Relaxed point defects in Ta2Mo4Hf26C19N13 (P4/mmm)

Each is one defect in a periodic cell, named by the atoms that it adds and removes. Nearby atoms may have rearranged, and its site needn't be the most stable one. Unless it was free, the lattice is the bulk crystal's, which may come from another functional.

One N vacancy (C19Hf26Mo4N12Ta2), relaxed in r2SCAN:
63
Lattice="0 0 9.0858 9.1324 0 0 0 9.1324 0" pbc="T T T"
Mo 2.552 0 0
C 4.566 0 0
Mo 6.58 0 0
C 2.269 2.269 0
Hf 4.566 2.298 0
C 6.863 2.269 0
Mo 0 2.552 0
C 0 4.566 0
Hf 2.298 4.566 0
C 4.566 4.566 0
Hf 6.835 4.566 0
Mo 0 6.58 0
Hf 4.566 6.835 0
C 2.269 6.863 0
C 6.863 6.863 0
C 2.251 0 2.244
C 6.881 0 2.244
Hf 2.207 2.207 2.186
Hf 6.925 2.207 2.186
C 0 2.251 2.244
C 0 6.881 2.244
Hf 2.207 6.925 2.186
Hf 6.925 6.925 2.186
Hf 4.566 0 2.291
N 4.566 2.297 2.287
Hf 0 4.566 2.291
N 2.297 4.566 2.287
Hf 4.566 4.566 2.284
N 6.836 4.566 2.287
N 4.566 6.836 2.287
Ta 0 0 2.416
C 0 0 4.543
Hf 2.294 0 4.543
C 4.566 0 4.543
Hf 6.839 0 4.543
Hf 0 2.294 4.543
N 2.31 2.31 4.543
Hf 4.566 2.291 4.543
N 6.822 2.31 4.543
C 0 4.566 4.543
Hf 2.291 4.566 4.543
C 4.566 4.566 4.543
Hf 6.842 4.566 4.543
Hf 0 6.839 4.543
N 2.31 6.822 4.543
Hf 4.566 6.842 4.543
N 6.822 6.822 4.543
Ta 0 0 6.67
C 2.251 0 6.842
Hf 4.566 0 6.794
C 6.881 0 6.842
C 0 2.251 6.842
N 4.566 2.297 6.799
Hf 0 4.566 6.794
N 2.297 4.566 6.799
Hf 4.566 4.566 6.802
N 6.836 4.566 6.799
N 4.566 6.836 6.799
C 0 6.881 6.842
Hf 2.207 2.207 6.9
Hf 6.925 2.207 6.9
Hf 2.207 6.925 6.9
Hf 6.925 6.925 6.9
